Relaxed structures: P63mc MoN(11-20) on Pnma Tl2BeF4(100)

1 cell of MoN(11-20) on 1 of Tl2BeF4(100), with [0001] along [010]; the film is strained by +2.6% and +1.7% in the plane and −1.9% along its normal. The learned potential PET-MAD placed the film on the substrate, for up to three pairs of terminations. DFT then relaxed up to 6 Å on each side of the interface, with the rest of the substrate held and the rest of the film rigid, and the same atoms of each slab alone.

The interface (10 Be, 40 F, 40 Mo, 40 N and 20 Tl atoms), relaxed in r2SCAN+rVV10:
150
Lattice="5.7316 0 0 0 10.1866 0 0 0 48" pbc="T T F"
Tl 4.237 3.011 6.906
F 4.297 6.344 7.499
F 0.285 1.886 8.248
F 2.814 1.421 8.261
Tl 4.283 8.884 8.282
F 1.147 9.668 8.461
Be 1.417 0.964 8.823
Be 4.277 5.874 8.937
F 4.255 4.3 9.036
F 3.03 6.42 9.7
F 5.532 6.395 9.713
Tl 1.407 4.274 9.799
F 1.444 1.12 10.376
Tl 4.3 1.88 10.725
Tl 1.422 8.328 10.863
F 4.301 9.255 11.211
F 0.168 3.583 12.338
F 2.7 3.581 12.342
Tl 4.292 6.07 12.26
F 1.431 5.744 12.431
Be 4.299 9.357 12.757
Be 1.433 4.264 12.927
F 4.299 0.654 13.258
F 3.027 8.681 13.339
F 5.571 8.681 13.339
Tl 1.433 0.926 13.486
F 1.433 4.175 14.47
Tl 4.299 3.152 14.641
Tl 1.433 7.035 14.842
F 4.299 6.012 15.012
Tl 4.299 9.261 15.996
F 0.161 1.505 16.143
F 2.705 1.505 16.143
F 1.433 9.533 16.225
Be 4.299 5.923 16.556
Be 1.433 0.83 16.726
F 4.299 4.439 17.057
F 3.027 6.598 17.139
F 5.571 6.598 17.139
Tl 1.433 4.167 17.285
F 1.433 0.918 18.269
Tl 4.299 1.942 18.44
Tl 1.433 8.245 18.641
F 4.299 9.268 18.811
Tl 4.299 6.019 19.795
F 0.161 3.588 19.942
F 2.705 3.588 19.942
F 1.433 5.747 20.024
Be 4.299 9.357 20.355
Be 1.433 4.275 20.504
F 4.363 0.655 20.813
F 5.547 8.592 20.91
F 3.001 8.692 20.919
Tl 1.459 0.995 21.043
F 1.412 4.194 22.018
Tl 4.348 3.044 22.447
Tl 1.433 7.403 22.56
F 0.629 1.923 23.684
F 3.071 1.167 23.835
F 1.186 9.657 23.827
Be 1.619 0.888 24.219
F 4.495 5.178 24.296
Tl 1.604 4.394 24.626
Tl 4.388 9.21 25.069
Be 4.459 4.812 25.745
F 1.569 1.035 25.824
F 4.445 3.165 25.841
F 5.644 5.319 26.562
F 3.317 5.409 26.577
Tl 1.578 7.653 26.55
N 4.519 0.396 27.129
N 1.633 3.406 27.161
Mo 3.029 1.918 27.304
Mo 0.138 2.037 27.294
N 1.528 1.062 28.466
N 4.403 2.911 28.453
Mo 0.238 4.385 28.534
Mo 3.044 9.768 28.525
Mo 2.929 4.556 28.571
N 1.538 6.137 28.567
N 4.38 8.071 28.576
Mo 0.07 9.511 28.609
N 4.547 5.434 29.767
Mo 3.004 6.942 29.799
N 1.671 8.734 29.833
N 4.54 0.383 29.912
Mo 3.053 1.944 29.865
Mo 0.18 2.072 29.866
N 1.643 3.663 29.888
Mo 0.131 7.188 29.899
Mo 0.146 4.429 31.249
Mo 3.031 4.682 31.235
Mo 0.157 9.518 31.237
N 1.473 1.129 31.28
N 4.377 2.867 31.282
N 1.543 6.222 31.267
N 4.346 7.984 31.265
Mo 3.007 9.755 31.264
Mo 0.154 7.223 32.619
N 4.556 0.338 32.684
Mo 3.013 1.843 32.692
Mo 0.146 2.148 32.722
N 1.69 3.661 32.67
N 4.557 5.431 32.67
Mo 3.01 6.945 32.723
N 1.69 8.754 32.684
N 1.515 1.13 34.083
N 4.334 2.887 34.084
Mo 0.193 4.4 34.083
Mo 3.057 4.694 34.085
N 1.471 6.206 34.083
N 4.377 7.963 34.085
Mo 0.161 9.492 34.081
Mo 3.025 9.787 34.085
Mo 0.145 2.147 35.442
Mo 3.01 6.946 35.447
N 4.557 0.338 35.483
Mo 3.01 1.852 35.536
N 1.69 3.661 35.497
N 4.556 5.431 35.497
Mo 0.146 7.241 35.535
N 1.69 8.754 35.483
N 1.485 1.121 36.901
N 4.385 2.875 36.904
Mo 0.177 4.437 36.886
Mo 3.068 4.708 36.922
N 1.536 6.228 36.895
N 4.348 7.966 36.887
Mo 0.191 9.485 36.907
Mo 3.031 9.746 36.878
N 4.54 0.348 38.249
Mo 2.996 1.914 38.275
Mo 0.135 2.081 38.302
N 1.67 3.638 38.252
Mo 0.125 7.232 38.332
N 4.533 5.436 38.395
N 1.658 8.736 38.396
Mo 2.99 6.935 38.46
Mo 0.276 4.416 39.591
Mo 2.919 4.551 39.583
N 1.51 6.106 39.6
N 4.349 8.068 39.584
Mo 0.035 9.614 39.581
Mo 3.127 9.768 39.572
N 1.524 1.015 39.774
N 4.396 2.967 39.775
Mo 3.099 1.84 40.866
Mo 0.236 2.144 40.861
N 4.527 0.442 40.961
N 1.671 3.536 40.969

The strained slab of P63mc MoN(11-20) alone (40 Mo and 40 N atoms), relaxed in r2SCAN+rVV10:
80
Lattice="5.7316 0 0 0 10.1866 0 0 0 26.88" pbc="T T F"
N 1.649 3.541 6.546
N 4.508 0.484 6.555
Mo 0.278 2.168 6.649
Mo 3.136 1.832 6.652
N 1.519 1.05 7.791
N 4.391 2.974 7.779
Mo 0.231 4.405 7.894
Mo 2.936 4.631 7.936
N 1.549 6.145 7.913
N 4.386 8.077 7.932
Mo 0.051 9.588 7.946
Mo 3.082 9.801 7.925
N 4.559 5.454 9.143
Mo 3.009 6.965 9.073
N 1.68 8.75 9.144
N 4.543 0.378 9.247
Mo 3.043 1.949 9.23
Mo 0.181 2.104 9.206
N 1.681 3.663 9.244
Mo 0.133 7.234 9.213
N 1.492 1.147 10.628
N 4.398 2.885 10.626
Mo 0.156 4.453 10.623
Mo 3.041 4.717 10.58
N 1.571 6.253 10.614
N 4.364 7.982 10.62
Mo 0.177 9.52 10.588
Mo 3.028 9.771 10.635
N 4.572 0.354 12.038
Mo 3.031 1.862 12.05
N 1.707 3.678 12.025
N 4.574 5.448 12.025
Mo 0.169 7.243 11.964
N 1.707 8.771 12.039
Mo 0.163 2.165 12.077
Mo 3.027 6.962 12.078
N 1.532 1.147 13.438
N 4.351 2.904 13.439
Mo 0.209 4.417 13.438
Mo 3.074 4.711 13.439
N 1.488 6.223 13.437
N 4.393 7.98 13.439
Mo 0.177 9.509 13.435
Mo 3.042 9.804 13.44
N 4.574 0.354 14.838
Mo 0.162 2.164 14.797
Mo 3.027 6.963 14.802
N 1.707 8.771 14.838
Mo 3.027 1.869 14.891
N 1.707 3.678 14.852
N 4.572 5.448 14.851
Mo 0.163 7.258 14.89
Mo 0.194 4.454 16.241
N 1.553 6.245 16.25
N 4.365 7.982 16.241
Mo 3.047 9.763 16.232
N 1.502 1.138 16.256
N 4.401 2.892 16.259
Mo 3.085 4.724 16.277
Mo 0.208 9.502 16.262
N 4.556 0.365 17.603
Mo 3.013 1.931 17.629
N 1.687 3.654 17.607
Mo 0.151 2.098 17.657
N 4.55 5.453 17.749
Mo 0.142 7.249 17.687
Mo 3.007 6.952 17.815
N 1.674 8.753 17.751
Mo 0.292 4.433 18.946
Mo 2.936 4.568 18.938
N 4.366 8.085 18.939
Mo 0.052 9.631 18.936
Mo 3.143 9.785 18.927
N 1.527 6.123 18.954
N 1.541 1.032 19.129
N 4.413 2.984 19.13
Mo 3.116 1.857 20.22
Mo 0.253 2.16 20.216
N 4.543 0.458 20.316
N 1.688 3.553 20.324

The interface (10 Be, 40 F, 40 Mo, 40 N and 20 Tl atoms), relaxed in r2SCAN+rVV10:
150
Lattice="5.7316 0 0 0 10.1866 0 0 0 48" pbc="T T F"
Tl 4.237 3.011 7.198
F 4.297 6.344 7.791
F 0.285 1.886 8.54
F 2.814 1.421 8.552
Tl 4.283 8.884 8.574
F 1.147 9.668 8.752
Be 1.417 0.964 9.115
Be 4.277 5.874 9.228
F 4.255 4.3 9.328
F 3.03 6.42 9.992
F 5.532 6.395 10.005
Tl 1.407 4.274 10.09
F 1.444 1.12 10.667
Tl 4.3 1.88 11.016
Tl 1.422 8.328 11.154
F 4.301 9.255 11.503
F 0.168 3.583 12.63
F 2.7 3.581 12.633
Tl 4.292 6.07 12.551
F 1.431 5.744 12.722
Be 4.299 9.357 13.048
Be 1.433 4.264 13.219
F 4.299 0.654 13.549
F 3.027 8.681 13.631
F 5.571 8.681 13.631
Tl 1.433 0.926 13.778
F 1.433 4.175 14.762
Tl 4.299 3.152 14.933
Tl 1.433 7.035 15.133
F 4.299 6.012 15.304
Tl 4.299 9.261 16.288
F 0.161 1.505 16.435
F 2.705 1.505 16.435
F 1.433 9.533 16.517
Be 4.299 5.923 16.847
Be 1.433 0.83 17.018
F 4.299 4.439 17.349
F 3.027 6.598 17.43
F 5.571 6.598 17.43
Tl 1.433 4.167 17.577
F 1.433 0.918 18.561
Tl 4.299 1.942 18.732
Tl 1.433 8.245 18.932
F 4.299 9.268 19.103
Tl 4.299 6.019 20.087
F 0.161 3.588 20.234
F 2.705 3.588 20.234
F 1.433 5.747 20.316
Be 4.299 9.357 20.646
Be 1.435 4.269 20.807
F 4.358 0.645 21.131
F 2.984 8.697 21.17
F 5.516 8.579 21.251
Tl 1.425 1.068 21.382
F 1.367 4.219 22.343
Tl 4.471 3.448 22.908
Tl 1.428 6.968 22.932
F 5.605 1.322 23.741
Tl 4.045 9.404 23.652
F 4.876 6.302 23.98
F 2.276 1.135 24.502
F 0.742 9.322 24.58
Be 0.843 0.677 24.769
F 5.57 4.149 25.111
Be 5.2 5.611 25.318
Tl 2.383 3.443 26
F 0.599 6.347 26.11
F 0.308 1.038 26.223
F 3.974 5.718 26.294
Tl 2.613 8.459 26.328
N 4.944 2.955 28.222
N 4.977 8.044 28.235
N 2.133 10.013 28.25
Mo 0.705 1.626 28.266
N 2.109 4.91 28.267
Mo 3.537 6.307 28.312
Mo 0.739 6.7 28.276
Mo 3.528 1.245 28.373
Mo 3.623 3.997 29.422
Mo 0.764 8.936 29.427
N 5.22 0.465 29.481
N 2.261 2.258 29.519
Mo 0.74 3.861 29.519
N 5.198 5.566 29.495
N 2.3 7.331 29.537
Mo 3.63 9.078 29.539
Mo 3.63 1.249 30.934
Mo 0.767 1.498 30.925
N 4.964 3.048 30.934
N 2.143 4.778 30.948
Mo 3.642 6.324 30.937
Mo 0.772 6.595 30.925
N 5.029 8.133 30.943
N 2.093 9.873 30.939
N 5.159 0.509 32.334
N 2.308 2.214 32.344
Mo 0.774 3.763 32.314
N 5.177 5.592 32.346
Mo 3.645 9.148 32.276
Mo 3.639 4.053 32.374
N 2.315 7.315 32.353
Mo 0.782 8.85 32.392
Mo 3.647 1.212 33.754
Mo 0.78 1.507 33.759
N 5.002 3.035 33.757
N 2.088 4.793 33.757
Mo 3.679 6.305 33.756
Mo 0.811 6.6 33.758
N 4.957 8.112 33.756
N 2.131 9.869 33.758
Mo 3.631 4.053 35.115
Mo 0.765 8.852 35.12
N 5.176 0.473 35.157
N 2.312 2.243 35.156
Mo 0.765 3.758 35.209
N 5.177 5.566 35.17
N 2.31 7.337 35.17
Mo 3.632 9.147 35.209
Mo 3.67 1.222 36.595
Mo 0.803 1.495 36.597
N 4.966 3.026 36.579
N 2.133 4.782 36.581
Mo 3.675 6.314 36.603
Mo 0.808 6.588 36.606
N 5.001 8.12 36.581
N 2.099 9.877 36.58
Mo 0.768 3.762 37.946
Mo 3.632 9.141 37.942
N 5.183 0.479 37.981
N 2.316 2.231 37.983
Mo 3.635 4.049 37.968
N 5.18 5.572 37.984
N 2.315 7.326 37.984
Mo 0.769 8.855 37.971
N 5.007 2.998 39.392
N 2.13 4.807 39.395
N 4.999 8.093 39.394
N 2.139 9.901 39.394
Mo 3.665 1.288 39.472
Mo 0.8 1.428 39.469
Mo 3.668 6.381 39.467
Mo 0.804 6.521 39.462
Mo 0.853 3.762 40.567
Mo 3.722 4.041 40.555
Mo 0.855 8.858 40.557
Mo 3.723 9.139 40.566
N 5.153 0.354 40.727
N 2.29 2.364 40.729
N 5.157 5.439 40.725
N 2.294 7.463 40.727

The strained slab of P63mc MoN(11-20) alone (40 Mo and 40 N atoms), relaxed in r2SCAN+rVV10:
80
Lattice="5.7316 0 0 0 10.1866 0 0 0 25.6" pbc="T T F"
N 4.917 2.882 6.563
N 2.082 4.894 6.574
N 4.948 7.977 6.573
N 2.051 9.989 6.563
Mo 3.482 1.137 6.707
Mo 0.616 1.547 6.707
Mo 3.512 6.238 6.691
Mo 0.646 6.634 6.691
Mo 3.584 3.949 7.724
Mo 0.718 8.923 7.725
N 5.134 0.435 7.844
N 2.268 2.25 7.844
Mo 0.709 3.839 7.855
N 5.139 5.526 7.852
N 2.273 7.345 7.853
Mo 3.575 9.032 7.855
Mo 3.591 1.21 9.269
Mo 0.725 1.474 9.268
N 4.91 3.028 9.271
N 2.104 4.75 9.28
Mo 3.603 6.285 9.262
Mo 0.737 6.585 9.263
N 4.969 8.12 9.281
N 2.044 9.844 9.271
Mo 0.729 3.741 10.627
Mo 3.594 9.13 10.628
N 5.12 0.494 10.68
N 2.253 2.191 10.68
Mo 3.595 4.038 10.729
N 5.129 5.586 10.683
N 2.264 7.285 10.683
Mo 0.729 8.832 10.728
Mo 3.601 1.195 12.099
Mo 0.734 1.49 12.104
N 4.956 3.019 12.102
N 2.043 4.776 12.103
Mo 3.633 6.289 12.101
Mo 0.766 6.583 12.103
N 4.912 8.096 12.101
N 2.085 9.852 12.103
N 5.13 0.457 13.502
N 2.266 2.227 13.502
Mo 3.585 4.037 13.46
N 5.131 5.55 13.516
N 2.264 7.32 13.515
Mo 0.719 8.835 13.466
Mo 0.719 3.741 13.554
Mo 3.586 9.13 13.554
Mo 3.624 1.205 14.94
Mo 0.757 1.478 14.942
N 4.92 3.009 14.924
N 2.087 4.765 14.926
Mo 3.629 6.297 14.948
N 4.955 8.104 14.926
N 2.053 9.861 14.925
Mo 0.762 6.572 14.951
N 5.137 0.463 16.326
N 2.27 2.215 16.328
Mo 0.722 3.745 16.291
Mo 3.589 4.032 16.313
N 5.134 5.556 16.329
N 2.269 7.309 16.33
Mo 0.723 8.838 16.316
Mo 3.587 9.125 16.287
N 4.961 2.982 17.737
N 2.084 4.79 17.741
N 4.953 8.076 17.739
N 2.093 9.884 17.739
Mo 3.619 1.272 17.817
Mo 0.755 1.412 17.814
Mo 3.623 6.365 17.812
Mo 0.758 6.505 17.807
Mo 0.807 3.746 18.912
Mo 3.676 4.025 18.9
Mo 0.809 8.842 18.902
Mo 3.677 9.123 18.911
N 5.107 0.337 19.072
N 2.244 2.347 19.074
N 5.111 5.422 19.07
N 2.248 7.447 19.072

The interface (10 Be, 40 F, 40 Mo, 40 N and 20 Tl atoms), relaxed in r2SCAN+rVV10:
150
Lattice="5.7316 0 0 0 10.1866 0 0 0 48" pbc="T T F"
Tl 4.237 3.011 7.183
F 4.297 6.344 7.776
F 2.814 1.421 8.538
F 0.285 1.886 8.525
Tl 4.283 8.884 8.559
F 1.147 9.668 8.738
Be 1.417 0.964 9.1
Be 4.277 5.874 9.214
F 4.255 4.3 9.313
F 3.03 6.42 9.977
F 5.532 6.395 9.99
Tl 1.407 4.274 10.075
F 1.444 1.12 10.653
Tl 4.3 1.88 11.002
Tl 1.422 8.328 11.139
F 4.301 9.255 11.488
Tl 4.292 6.07 12.537
F 0.168 3.583 12.615
F 2.7 3.581 12.619
F 1.431 5.744 12.708
Be 4.299 9.357 13.034
Be 1.433 4.264 13.204
F 4.299 0.654 13.535
F 3.027 8.681 13.616
F 5.571 8.681 13.616
Tl 1.433 0.926 13.763
F 1.433 4.175 14.747
Tl 4.299 3.152 14.918
Tl 1.433 7.035 15.119
F 4.299 6.012 15.289
Tl 4.299 9.261 16.273
F 0.161 1.505 16.42
F 2.705 1.505 16.42
F 1.433 9.533 16.502
Be 4.299 5.923 16.833
Be 1.433 0.83 17.003
F 4.299 4.439 17.334
F 3.027 6.598 17.416
F 5.571 6.598 17.416
Tl 1.433 4.167 17.562
F 1.433 0.918 18.546
Tl 4.299 1.942 18.717
Tl 1.433 8.245 18.918
F 4.299 9.268 19.088
Tl 4.299 6.019 20.072
F 0.161 3.588 20.219
F 2.705 3.588 20.219
F 1.433 5.747 20.301
Be 4.299 9.357 20.632
Be 1.432 4.268 20.794
F 4.379 0.64 21.135
F 5.496 8.555 21.241
F 2.975 8.731 21.175
Tl 1.407 1.073 21.383
F 1.364 4.219 22.329
Tl 4.395 3.479 22.871
Tl 1.464 6.956 22.892
Tl 4.03 9.434 23.668
F 5.563 1.438 23.796
F 4.938 6.394 23.982
F 0.812 9.411 24.278
F 2.288 1.254 24.44
Be 0.876 0.739 24.685
F 5.142 4.174 25.189
Be 5.093 5.686 25.339
Tl 2.241 3.599 26.024
F 0.634 6.154 26.132
F 0.413 0.831 26.212
F 3.919 6.111 26.286
Tl 2.305 8.541 26.295
N 5.159 3.043 28.249
N 5.176 8.14 28.248
Mo 0.899 1.322 28.278
N 2.291 4.997 28.29
Mo 0.901 6.445 28.311
Mo 3.695 6.783 28.323
N 2.33 10.116 28.257
Mo 3.692 1.701 28.372
N 4.979 0.558 29.512
N 2.069 2.36 29.529
Mo 3.653 3.958 29.498
Mo 0.773 4.117 29.463
N 4.935 5.661 29.516
Mo 3.672 9.036 29.529
Mo 0.791 9.209 29.459
N 2.123 7.432 29.557
Mo 3.646 1.607 30.926
Mo 0.767 6.424 30.934
Mo 0.762 1.337 30.959
N 5.158 3.152 30.951
N 2.266 4.871 30.959
Mo 3.636 6.684 30.968
N 5.172 8.233 30.956
N 2.278 9.991 30.957
N 4.937 0.608 32.347
Mo 3.632 8.97 32.334
N 2.122 2.325 32.362
Mo 3.625 3.869 32.352
Mo 0.761 4.16 32.367
N 4.98 5.695 32.363
N 2.08 7.421 32.357
Mo 0.766 9.251 32.359
Mo 0.747 1.321 33.722
Mo 3.613 6.709 33.717
Mo 3.614 1.616 33.81
N 5.158 3.129 33.758
N 2.293 4.899 33.758
Mo 0.747 6.414 33.811
N 5.159 8.222 33.772
N 2.292 9.992 33.771
N 4.984 0.598 35.171
N 2.07 2.355 35.172
Mo 3.661 3.868 35.171
Mo 0.793 4.162 35.172
N 4.939 5.675 35.17
N 2.113 7.431 35.172
Mo 3.629 8.96 35.169
Mo 0.761 9.255 35.173
Mo 3.605 1.61 36.557
N 5.157 3.139 36.587
N 2.29 4.888 36.586
Mo 0.737 6.42 36.558
N 5.147 8.232 36.592
N 2.281 9.981 36.591
Mo 0.739 1.335 36.654
Mo 3.604 6.695 36.652
N 4.935 0.594 37.998
N 2.115 2.341 37.992
Mo 3.649 3.873 37.962
Mo 0.782 4.155 37.964
N 4.979 5.683 37.988
N 2.066 7.429 38.003
Mo 3.63 8.974 37.974
Mo 0.764 9.239 37.976
Mo 0.749 1.399 39.403
N 5.144 3.108 39.393
N 2.28 4.918 39.394
Mo 3.615 6.631 39.396
N 5.133 8.205 39.418
N 2.268 10.007 39.417
Mo 3.634 1.523 39.592
Mo 0.772 6.509 39.606
Mo 3.596 3.903 40.562
Mo 0.728 4.121 40.561
Mo 3.55 8.968 40.579
Mo 0.682 9.25 40.579
N 4.984 0.467 40.745
N 2.122 7.557 40.746
N 2.139 2.487 40.753
N 5.003 5.539 40.752

The strained slab of P63mc MoN(11-20) alone (40 Mo and 40 N atoms), relaxed in r2SCAN+rVV10:
80
Lattice="5.7316 0 0 0 10.1866 0 0 0 25.6" pbc="T T F"
N 5.067 2.989 6.564
N 2.201 4.997 6.563
N 5.072 8.08 6.556
N 2.207 10.093 6.556
Mo 0.767 1.234 6.684
Mo 3.631 1.636 6.695
Mo 0.764 6.35 6.694
Mo 3.633 6.752 6.682
N 4.877 0.541 7.849
N 1.987 2.354 7.831
Mo 3.552 3.937 7.764
Mo 0.686 4.05 7.766
N 4.853 5.633 7.831
N 2.011 7.445 7.848
Mo 3.566 9.026 7.78
Mo 0.701 9.146 7.785
Mo 3.541 1.594 9.246
Mo 0.676 6.392 9.245
Mo 0.668 1.304 9.275
N 5.054 3.141 9.265
N 2.188 4.845 9.266
Mo 3.534 6.683 9.275
N 5.062 8.223 9.272
N 2.199 9.95 9.271
N 4.858 0.596 10.669
N 2.027 2.301 10.679
Mo 3.538 3.848 10.678
Mo 0.672 4.137 10.677
N 4.892 5.685 10.678
N 1.991 7.391 10.668
Mo 3.548 8.938 10.676
Mo 0.682 9.235 10.673
Mo 0.657 1.299 12.044
Mo 3.523 6.687 12.039
Mo 3.524 1.594 12.133
N 5.068 3.107 12.081
N 2.203 4.877 12.08
Mo 0.657 6.392 12.133
N 5.069 8.2 12.094
N 2.202 9.97 12.094
N 4.893 0.576 13.494
N 1.98 2.333 13.495
Mo 3.571 3.846 13.493
Mo 0.703 4.14 13.495
N 4.849 5.653 13.493
N 2.023 7.409 13.495
Mo 3.539 8.938 13.491
Mo 0.671 9.233 13.496
Mo 3.515 1.588 14.88
N 5.067 3.117 14.909
N 2.2 4.866 14.909
Mo 0.647 6.398 14.881
N 5.057 8.21 14.915
N 2.191 9.959 14.914
Mo 0.648 1.313 14.977
Mo 3.514 6.673 14.975
N 4.845 0.572 16.321
N 2.025 2.319 16.315
Mo 3.559 3.851 16.284
Mo 0.692 4.133 16.287
N 4.888 5.661 16.31
N 1.976 7.407 16.325
Mo 3.539 8.952 16.297
Mo 0.674 9.217 16.299
Mo 0.659 1.377 17.725
N 5.054 3.086 17.716
N 2.19 4.896 17.717
Mo 3.525 6.609 17.719
N 5.043 8.183 17.741
N 2.178 9.985 17.739
Mo 3.543 1.501 17.914
Mo 0.682 6.487 17.929
Mo 3.506 3.881 18.885
Mo 0.638 4.099 18.884
Mo 3.46 8.946 18.902
Mo 0.592 9.228 18.902
N 4.894 0.445 19.068
N 2.049 2.465 19.076
N 4.913 5.517 19.075
N 2.032 7.535 19.069
